Relaxed structures from a DFT study of Cl on O's site in amorphous In-Ga-Zn oxide (In:Ga:Zn = 3:2:1)

They can include metastable forms and reference structures, such as a clean host or a free molecule. Learned potentials proposed many of the starting structures, and made any amorphous part.

A periodic cell (ClGa24In36O101Zn12, charge +1), relaxed in r2SCAN:
174
Lattice="13.0718 0 0 0 13.0718 0 0 0 13.0718" pbc="T T T"
Ga 5.949 8.832 0.346
O 2.224 10.556 0.341
In 1.872 12.615 0.261
O 9.001 1.501 0.366
In 12.603 2.665 0.424
O 3.926 3.324 0.377
O 10.977 3.879 0.431
O 9.445 6.627 0.379
Ga 11.056 5.707 0.521
Cl 4.357 0.232 0.597
Zn 9.712 8.512 0.59
O 7.789 9.141 0.617
Zn 9.146 3.41 0.77
O 6.494 6.115 0.874
Ga 1.036 9.419 1.17
O 11.756 0.893 1.252
Ga 5.171 2.312 1.299
Ga 2.303 3.817 1.257
O 2.873 5.643 1.333
O 7.321 12.115 1.493
O 12.655 10.582 1.642
Ga 5.696 11.323 1.627
O 0.921 7.681 1.739
O 1.722 0.194 2.229
O 0.551 3.269 2.183
O 5.632 9.265 2.181
O 11.555 6.003 2.259
O 8.571 3.963 2.539
O 9.81 9.057 2.523
O 4.2 11.384 2.619
In 7.172 5.47 2.742
O 5.619 1.909 2.943
O 2.954 3.402 2.995
In 7.687 9.105 3.038
O 1.964 9.813 3.016
Ga 11.442 0.664 3.064
O 10.302 12.303 3.07
Zn 8.342 12.662 3.118
Ga 3.896 9.41 3.172
In 11.247 10.391 3.227
O 8.29 7.033 3.445
In 1.158 11.698 3.428
In 12.58 4.628 3.481
In 3.367 5.64 3.482
In 1.455 1.882 3.65
O 11.034 2.422 3.61
O 3.348 7.69 3.602
In 10.489 7.187 3.672
Ga 9.248 2.865 3.822
O 5.444 5.009 3.751
In 1.13 7.914 3.841
O 7.522 11.084 3.928
O 8.225 1.337 4.004
O 12.126 8.542 4.102
O 12.956 0.528 4.152
O 1.251 5.795 4.151
In 4.479 2.803 4.39
In 4.284 12.237 4.447
O 12.612 11.146 4.65
O 3.175 1.144 4.759
O 11.252 5.493 4.845
O 4.404 10.067 4.849
O 0.309 3.263 5.074
O 7.266 8.845 5.155
O 2.317 11.675 5.286
O 3.508 4.564 5.441
Zn 8.032 7.162 5.613
O 9.488 3.154 5.664
Ga 7.843 10.594 5.673
In 11.536 2.433 5.834
O 9.895 7.556 5.829
In 7.498 1.669 5.902
Zn 12.605 9.564 5.887
In 1.487 4.794 6.05
In 5.519 5.222 5.984
O 7.56 5.395 6.047
O 1.303 8.573 5.998
Zn 5.513 9.053 6.041
Zn 2.739 9.832 5.952
Ga 12.684 12.601 5.963
O 11.044 0.41 6.187
O 5.667 2.894 6.152
O 9.593 10.467 6.21
O 5.036 7.215 6.268
O 4.956 12.836 6.303
Ga 11.343 6.425 6.444
O 7.826 12.667 6.399
In 2.788 0.102 6.726
O 0.795 0.744 6.78
O 13.027 5.729 7.119
O 11.929 8.194 7.199
O 12.546 11.157 7.173
In 8.796 4.36 7.314
O 6.66 10.419 7.265
In 9.815 12.238 7.294
Ga 6.265 12.22 7.404
O 3.88 9.261 7.489
In 9.975 8.865 7.623
O 8.077 2.425 7.748
O 10.407 5.564 7.84
O 11.95 2.722 7.929
O 2.118 3.962 7.866
Ga 4.189 7.319 7.88
In 0.71 7.661 7.96
In 4.18 3.288 8.06
O 4.912 5.291 8.114
O 3.147 1.502 8.223
In 0.951 2.232 8.28
O 8.122 8.089 8.301
O 2.524 6.764 8.368
O 2.926 11.964 8.52
Ga 3.667 10.344 8.95
O 10.344 10.63 8.867
O 6.576 0.012 8.97
O 9.371 0.229 9.014
In 11.967 4.779 9.023
Ga 12.178 11.102 8.959
Ga 7.061 1.786 9.118
O 8.106 4.986 9.317
In 6.751 9.264 9.295
O 5.754 3.022 9.408
O 5.228 7.678 9.446
In 10.834 1.569 9.511
O 12.184 12.88 9.517
Zn 8.929 6.831 9.646
O 0.088 6.526 9.71
Ga 2.998 0.302 9.808
In 1.974 5.306 9.809
In 6.162 5.741 9.779
O 10.458 7.94 9.812
O 5.29 10.683 9.796
O 13.019 9.765 9.883
O 10.475 3.578 10.013
O 0.433 3.715 10.033
Zn 8.124 12.236 9.987
O 1.333 1.184 10.101
O 2.765 9.26 10.098
O 3.042 3.517 10.494
Ga 8.801 3.845 10.643
Zn 9.846 9.66 10.575
O 4.504 0.894 10.728
O 8.1 2.105 10.654
O 8.052 10.383 10.678
Zn 3.773 7.915 10.936
In 12.196 7.969 11.049
Ga 13.017 0.323 11.117
O 7.51 7.005 11.058
Ga 1.537 2.839 11.325
In 1.505 10.302 11.341
O 2.815 12.074 11.276
In 4.856 2.896 11.358
In 5.07 12.053 11.38
O 5.466 4.904 11.493
O 11.479 1.331 11.63
O 2.717 6.325 11.561
O 7.175 12.738 11.697
O 0.114 11.869 12.126
Ga 7.599 1.341 12.298
O 8.397 4.388 12.311
O 10.813 9.278 12.26
O 12.282 6.308 12.398
O 0.706 8.623 12.365
O 1.032 1.426 12.544
Ga 7.836 6.12 12.628
O 4.724 7.842 12.614
O 10.015 11.871 12.742
O 1.174 4.05 12.805
In 8.035 11.118 12.822
O 6.28 2.387 12.914
O 5.678 10.661 12.905
Ga 10.494 0.524 13.035
In 4.472 5.786 13.027
Zn 11.705 10.858 13
In 1.196 6.553 13.068

A periodic cell (ClGa24In36O101Zn12, charge +1), relaxed in HSE06:
174
Lattice="13.0718 0 0 0 13.0718 0 0 0 13.0718" pbc="T T T"
In 1.203 6.584 -0.001
O 8.994 1.51 0.331
Ga 5.949 8.861 0.349
O 2.208 10.572 0.347
In 1.861 12.623 0.263
In 12.607 2.664 0.449
O 3.914 3.327 0.365
O 10.996 3.885 0.425
O 9.457 6.616 0.363
Ga 11.076 5.711 0.51
Cl 4.346 0.236 0.628
Zn 9.701 8.506 0.578
O 7.786 9.164 0.613
Zn 9.166 3.408 0.778
O 6.509 6.042 0.875
Ga 1.029 9.432 1.173
O 11.732 0.907 1.251
Ga 5.166 2.327 1.277
Ga 2.306 3.828 1.253
O 2.895 5.644 1.333
O 7.331 12.105 1.508
O 12.641 10.57 1.637
Ga 5.708 11.326 1.641
O 0.947 7.695 1.737
O 1.697 0.177 2.229
O 0.543 3.272 2.195
O 11.568 6.007 2.248
O 5.641 9.273 2.187
O 9.816 9.046 2.527
O 8.581 3.949 2.559
O 4.227 11.389 2.646
In 7.18 5.447 2.749
O 5.636 2.011 2.926
O 2.938 3.4 2.99
In 7.698 9.093 3.04
O 1.967 9.825 3.023
Ga 11.45 0.646 3.064
O 10.318 12.285 3.079
Zn 8.36 12.646 3.142
Ga 3.897 9.413 3.178
In 11.258 10.38 3.219
O 8.298 7.02 3.428
In 1.159 11.695 3.447
In 12.598 4.652 3.476
In 3.376 5.651 3.477
In 1.447 1.874 3.638
O 11.018 2.378 3.631
O 3.344 7.693 3.585
In 10.505 7.194 3.657
Ga 9.248 2.85 3.848
O 5.448 5.06 3.764
In 1.141 7.914 3.833
O 7.557 11.051 3.935
O 8.208 1.336 4.032
O 1.262 5.797 4.144
O 12.137 8.543 4.09
O 12.962 0.52 4.155
In 4.455 2.805 4.378
In 4.254 12.218 4.47
O 12.61 11.143 4.65
O 3.17 1.138 4.744
O 11.269 5.526 4.816
O 4.387 10.057 4.859
O 0.294 3.259 5.056
O 7.253 8.821 5.148
O 2.311 11.677 5.307
O 3.503 4.565 5.421
Zn 8.053 7.14 5.581
O 9.524 3.169 5.675
Ga 7.836 10.555 5.68
In 11.541 2.408 5.834
O 9.9 7.56 5.832
In 7.439 1.661 5.896
Zn 12.622 9.553 5.887
In 1.486 4.757 6.022
In 5.506 5.231 5.982
O 1.31 8.546 5.987
Zn 5.501 9.031 6.035
Zn 2.733 9.825 5.978
Ga 12.702 12.585 5.981
O 5.635 2.891 6.133
O 7.542 5.394 6.064
O 11.067 0.388 6.221
O 9.572 10.464 6.243
O 4.998 7.208 6.283
O 4.95 12.837 6.295
Ga 11.336 6.416 6.431
O 7.811 12.676 6.395
In 2.793 0.111 6.736
O 0.81 0.745 6.782
O 13.034 5.706 7.083
O 11.935 8.175 7.196
O 12.623 11.135 7.18
In 8.788 4.354 7.305
O 6.642 10.42 7.252
In 9.786 12.246 7.286
Ga 6.26 12.219 7.393
O 3.867 9.262 7.518
In 9.991 8.863 7.632
O 8.028 2.437 7.714
O 2.115 3.956 7.847
O 10.422 5.525 7.812
O 11.974 2.702 7.922
Ga 4.187 7.323 7.906
In 0.711 7.587 7.907
In 4.166 3.302 8.053
O 4.923 5.289 8.115
O 3.148 1.51 8.225
In 0.965 2.23 8.283
O 8.136 8.133 8.332
O 2.529 6.775 8.423
O 2.951 11.979 8.528
O 10.369 10.636 8.848
O 6.577 0.021 8.948
O 9.379 0.23 9.006
In 11.966 4.754 9.002
Ga 3.673 10.356 8.971
Ga 12.195 11.106 8.951
Ga 7.038 1.796 9.099
O 8.107 4.987 9.31
In 6.75 9.29 9.296
O 5.72 3.009 9.399
In 10.853 1.55 9.494
O 5.246 7.682 9.452
O 12.2 12.883 9.51
O 0.07 6.515 9.682
Zn 8.914 6.856 9.669
Ga 2.997 0.311 9.816
In 1.956 5.315 9.838
In 6.166 5.741 9.781
O 10.467 7.943 9.809
O 5.299 10.699 9.809
O 13.007 9.8 9.933
O 10.469 3.552 9.975
O 0.433 3.728 10.027
Zn 8.11 12.259 9.99
O 1.333 1.194 10.105
O 2.797 9.298 10.152
O 3.018 3.53 10.504
O 8.075 2.111 10.627
Ga 8.806 3.834 10.622
Zn 9.858 9.676 10.562
O 4.496 0.893 10.743
O 8.059 10.398 10.676
Zn 3.784 7.917 10.952
In 12.205 7.978 11.036
Ga 13.015 0.327 11.117
O 7.509 6.97 11.074
Ga 1.518 2.847 11.33
In 4.832 2.903 11.344
O 2.81 12.088 11.29
In 1.499 10.314 11.357
In 5.055 12.06 11.396
O 5.431 4.908 11.472
O 11.467 1.316 11.61
O 2.706 6.337 11.577
O 7.164 12.745 11.705
O 0.116 11.885 12.136
Ga 7.588 1.359 12.275
O 8.42 4.365 12.296
O 10.809 9.277 12.252
O 12.302 6.33 12.398
O 0.702 8.634 12.37
O 1.011 1.431 12.542
Ga 7.848 6.084 12.635
O 4.76 7.83 12.625
O 1.164 4.04 12.819
In 8.035 11.139 12.825
O 10.007 11.878 12.752
O 6.254 2.383 12.882
O 5.667 10.68 12.918
Ga 10.488 0.532 13.021
In 4.487 5.785 13.031
Zn 11.701 10.857 12.987

A periodic cell (ClGa24In36O101Zn12, charge -1), relaxed in r2SCAN:
174
Lattice="13.0718 0 0 0 13.0718 0 0 0 13.0718" pbc="T T T"
In 1.202 6.575 0.009
O 8.996 1.541 0.276
O 3.99 3.509 0.299
O 9.418 6.635 0.322
O 2.219 10.552 0.342
In 1.882 12.613 0.277
O 10.984 3.883 0.427
Ga 5.85 8.94 0.443
In 12.622 2.68 0.472
Ga 11.032 5.717 0.507
Zn 9.659 8.517 0.6
O 7.735 9.207 0.632
Cl 4.329 0.459 0.685
Zn 9.157 3.416 0.811
O 6.516 5.974 0.797
O 11.74 0.909 1.241
Ga 2.354 3.853 1.242
Ga 1.022 9.449 1.199
Ga 5.414 2.742 1.342
O 2.854 5.698 1.338
Ga 5.593 11.777 1.537
O 7.32 12.289 1.475
O 12.616 10.579 1.611
O 0.882 7.71 1.741
O 1.669 0.217 2.226
O 0.574 3.305 2.203
O 11.494 6.016 2.247
O 5.593 8.931 2.271
O 9.796 9.076 2.514
O 8.595 3.946 2.595
O 4.264 11.301 2.624
In 7.176 5.462 2.708
O 2.981 3.401 2.984
In 7.635 9.098 3.028
O 1.963 9.832 3.012
Ga 11.44 0.703 3.063
O 10.303 12.338 3.064
Ga 3.949 9.389 3.178
In 11.242 10.434 3.215
Zn 8.315 12.734 3.152
O 8.28 7.03 3.427
In 12.536 4.641 3.474
In 3.338 5.663 3.494
In 1.251 11.734 3.48
O 11.091 2.487 3.562
In 1.449 1.937 3.7
O 5.431 5.036 3.697
In 10.469 7.236 3.673
O 3.286 7.718 3.687
In 1.105 7.933 3.845
O 7.592 11.072 3.883
O 5.78 0.69 4.037
In 4.646 2.528 4.007
Ga 9.325 2.93 3.951
O 8.401 1.369 4.12
O 1.174 5.822 4.106
O 12.101 8.602 4.102
O 12.926 0.593 4.193
In 4.478 12.213 4.51
O 12.652 11.177 4.636
O 3.103 1.206 4.789
O 11.303 5.627 4.83
O 4.46 10.051 4.867
O 0.335 3.316 5.092
O 7.298 8.856 5.155
O 2.403 11.661 5.282
O 3.422 4.84 5.456
Zn 7.988 7.129 5.617
Ga 7.859 10.604 5.649
In 7.004 1.328 5.678
O 9.81 3.357 5.691
In 11.661 2.379 5.84
O 9.845 7.564 5.845
In 5.473 5.196 5.881
Zn 12.586 9.566 5.878
Zn 2.761 9.803 5.925
O 5.419 2.927 5.989
O 7.535 5.333 5.983
O 1.279 8.585 6.02
Ga 12.666 12.578 5.974
In 1.458 4.891 6.053
Zn 5.553 9.052 6.077
O 11.04 0.398 6.206
O 9.623 10.486 6.187
O 5.16 7.219 6.31
O 7.723 12.484 6.421
Ga 11.282 6.431 6.478
O 4.896 12.71 6.549
In 2.774 0.099 6.709
O 0.765 0.725 6.794
In 8.743 4.227 7.23
O 12.97 5.726 7.164
O 11.896 8.196 7.205
O 12.528 11.127 7.173
O 6.687 10.276 7.348
In 9.748 12.271 7.265
O 7.864 2.274 7.407
O 3.846 9.233 7.489
In 9.942 8.892 7.598
Ga 6.21 12.035 7.581
O 2.118 3.969 7.843
Ga 4.188 7.273 7.848
In 4.176 3.256 7.857
O 10.327 5.566 7.88
O 11.992 2.697 7.952
In 0.679 7.695 7.996
O 4.886 5.279 8.069
O 3.108 1.493 8.228
In 0.986 2.242 8.286
O 8.137 8.034 8.284
O 2.504 6.776 8.357
O 2.823 11.936 8.555
Ga 3.633 10.333 8.931
O 10.296 10.629 8.884
O 9.369 0.263 8.994
Ga 7.062 1.751 8.967
In 11.962 4.772 9.004
Ga 12.142 11.07 8.954
O 6.628 13.025 9.035
O 8.074 4.843 9.217
O 5.702 2.936 9.269
In 6.76 9.186 9.328
O 5.216 7.66 9.431
In 10.888 1.547 9.492
Zn 9.022 6.691 9.465
O 12.182 12.835 9.532
In 6.184 5.723 9.678
O 0.092 6.525 9.724
O 5.284 10.697 9.74
Ga 2.966 0.291 9.807
In 1.99 5.295 9.792
O 10.463 7.909 9.817
O 13.027 9.732 9.847
O 10.481 3.551 9.989
O 0.428 3.727 10.04
Zn 8.187 12.213 10.011
O 1.31 1.18 10.114
O 2.783 9.264 10.132
O 8.068 2.093 10.534
O 3.007 3.511 10.504
Ga 8.801 3.806 10.605
Zn 9.785 9.58 10.577
O 4.477 0.88 10.722
O 8.021 10.359 10.704
O 7.596 6.92 10.927
Zn 3.798 7.9 10.931
Ga 13.017 0.307 11.128
In 12.184 7.957 11.059
Ga 1.515 2.844 11.339
In 4.855 2.912 11.255
In 1.498 10.3 11.345
O 2.814 12.082 11.316
In 5.078 12.061 11.338
O 5.47 4.923 11.387
O 11.48 1.317 11.608
O 2.721 6.331 11.56
O 7.18 12.731 11.701
O 0.109 11.85 12.126
Ga 7.593 1.371 12.21
O 8.442 4.353 12.279
O 10.778 9.267 12.261
O 12.288 6.305 12.409
O 0.691 8.629 12.36
Ga 7.83 6.083 12.542
O 1.021 1.422 12.557
O 4.811 7.845 12.571
O 10.001 11.887 12.737
O 6.265 2.415 12.787
O 1.176 4.046 12.822
In 8.022 11.155 12.877
Ga 10.488 0.543 13.019
In 4.483 5.765 12.983
O 5.611 10.769 12.984
Zn 11.679 10.845 12.983

A periodic cell (ClGa24In36O101Zn12, charge -1), relaxed in HSE06:
174
Lattice="13.0718 0 0 0 13.0718 0 0 0 13.0718" pbc="T T T"
In 1.216 6.612 0.012
O 8.987 1.543 0.251
O 3.988 3.514 0.306
O 9.435 6.625 0.313
O 2.2 10.572 0.346
In 1.854 12.62 0.276
O 11.003 3.892 0.433
Ga 5.86 8.948 0.444
In 12.627 2.68 0.5
Ga 11.057 5.724 0.502
Zn 9.654 8.513 0.596
O 7.74 9.229 0.624
Cl 4.311 0.443 0.691
Zn 9.175 3.412 0.807
O 6.533 5.933 0.794
O 11.713 0.925 1.239
Ga 2.358 3.868 1.243
Ga 1.017 9.466 1.204
O 2.866 5.705 1.333
Ga 5.389 2.729 1.354
Ga 5.587 11.774 1.527
O 7.315 12.27 1.481
O 12.596 10.561 1.594
O 0.901 7.726 1.739
O 1.648 0.207 2.225
O 0.556 3.313 2.224
O 11.504 6.029 2.244
O 5.612 8.939 2.27
O 9.802 9.075 2.523
O 8.58 3.933 2.596
O 4.288 11.294 2.643
In 7.185 5.463 2.708
O 2.968 3.41 2.983
In 7.645 9.099 3.036
O 1.966 9.843 3.014
Ga 11.441 0.69 3.064
O 10.318 12.32 3.077
Ga 3.96 9.385 3.176
In 11.264 10.428 3.207
Zn 8.328 12.712 3.156
O 8.293 7.029 3.417
In 12.55 4.674 3.475
In 3.35 5.671 3.49
In 1.284 11.74 3.503
O 11.063 2.452 3.58
In 1.427 1.944 3.698
O 5.442 5.095 3.697
In 10.483 7.248 3.666
O 3.283 7.719 3.657
In 1.118 7.938 3.836
Ga 9.308 2.913 3.949
O 7.603 11.055 3.898
In 4.611 2.5 4.016
O 5.748 0.68 4.075
O 8.369 1.365 4.117
O 1.18 5.832 4.106
O 12.114 8.607 4.095
O 12.923 0.597 4.195
In 4.506 12.17 4.533
O 12.674 11.184 4.629
O 3.06 1.237 4.801
O 11.297 5.638 4.813
O 4.465 10.027 4.87
O 0.307 3.319 5.082
O 7.301 8.847 5.154
O 2.44 11.664 5.283
O 3.419 4.86 5.445
Zn 8.013 7.12 5.591
In 6.994 1.331 5.675
O 9.792 3.349 5.689
Ga 7.859 10.59 5.662
In 11.64 2.377 5.83
O 9.857 7.571 5.848
In 5.465 5.203 5.874
Zn 12.606 9.564 5.878
Zn 2.773 9.796 5.941
O 5.397 2.936 5.976
In 1.463 4.853 6.03
O 7.52 5.343 6.001
O 1.291 8.57 6.008
Ga 12.67 12.578 5.979
Zn 5.56 9.029 6.081
O 11.048 0.395 6.224
O 9.61 10.486 6.217
O 5.131 7.211 6.321
O 7.72 12.489 6.419
Ga 11.277 6.422 6.466
O 4.886 12.693 6.555
In 2.781 0.108 6.707
O 0.779 0.71 6.8
O 12.98 5.706 7.13
In 8.732 4.231 7.222
O 11.909 8.18 7.201
O 12.545 11.12 7.169
O 6.678 10.284 7.338
In 9.741 12.274 7.261
O 7.826 2.291 7.399
O 3.839 9.231 7.514
In 9.965 8.892 7.607
Ga 6.214 12.042 7.577
O 2.118 3.96 7.829
O 12.012 2.684 7.938
In 4.171 3.267 7.85
O 10.341 5.537 7.857
Ga 4.194 7.269 7.872
In 0.685 7.618 7.939
O 4.9 5.277 8.074
O 3.111 1.499 8.224
In 0.997 2.234 8.278
O 8.158 8.077 8.313
O 2.515 6.781 8.405
O 2.838 11.947 8.561
Ga 3.637 10.344 8.945
O 10.319 10.627 8.877
Ga 12.155 11.075 8.949
O 9.385 0.256 8.986
Ga 7.036 1.765 8.96
In 11.963 4.751 8.982
O 6.633 13.039 9.019
O 8.075 4.844 9.209
O 5.67 2.93 9.273
In 6.76 9.213 9.319
O 5.241 7.664 9.437
In 10.903 1.532 9.47
Zn 9.008 6.714 9.488
O 12.199 12.842 9.518
In 6.186 5.716 9.687
O 0.079 6.514 9.696
O 5.294 10.718 9.739
Ga 2.963 0.299 9.809
In 1.977 5.298 9.816
O 10.478 7.905 9.817
O 13.019 9.769 9.893
O 10.476 3.527 9.952
O 0.428 3.739 10.032
Zn 8.175 12.235 10.016
O 1.309 1.193 10.113
O 2.822 9.302 10.183
O 8.04 2.096 10.524
O 2.988 3.52 10.526
Ga 8.806 3.792 10.583
Zn 9.796 9.587 10.566
O 4.47 0.878 10.732
O 8.026 10.37 10.695
O 7.596 6.884 10.94
Zn 3.81 7.901 10.944
In 12.199 7.963 11.044
Ga 13.011 0.311 11.122
Ga 1.494 2.846 11.341
In 4.835 2.912 11.258
O 2.804 12.097 11.324
In 5.058 12.06 11.344
O 5.441 4.92 11.378
In 1.494 10.311 11.355
O 11.462 1.299 11.584
O 2.713 6.338 11.571
O 7.164 12.736 11.707
O 0.105 11.864 12.128
Ga 7.573 1.382 12.203
O 8.463 4.334 12.26
O 10.775 9.261 12.253
O 12.314 6.324 12.413
O 0.693 8.637 12.357
Ga 7.85 6.054 12.547
O 0.99 1.42 12.551
O 4.831 7.834 12.588
O 9.99 11.893 12.744
O 6.238 2.405 12.793
O 1.17 4.023 12.84
In 8.018 11.169 12.872
Ga 10.48 0.549 13.002
In 4.495 5.763 12.988
O 5.597 10.77 12.981
Zn 11.671 10.842 12.963
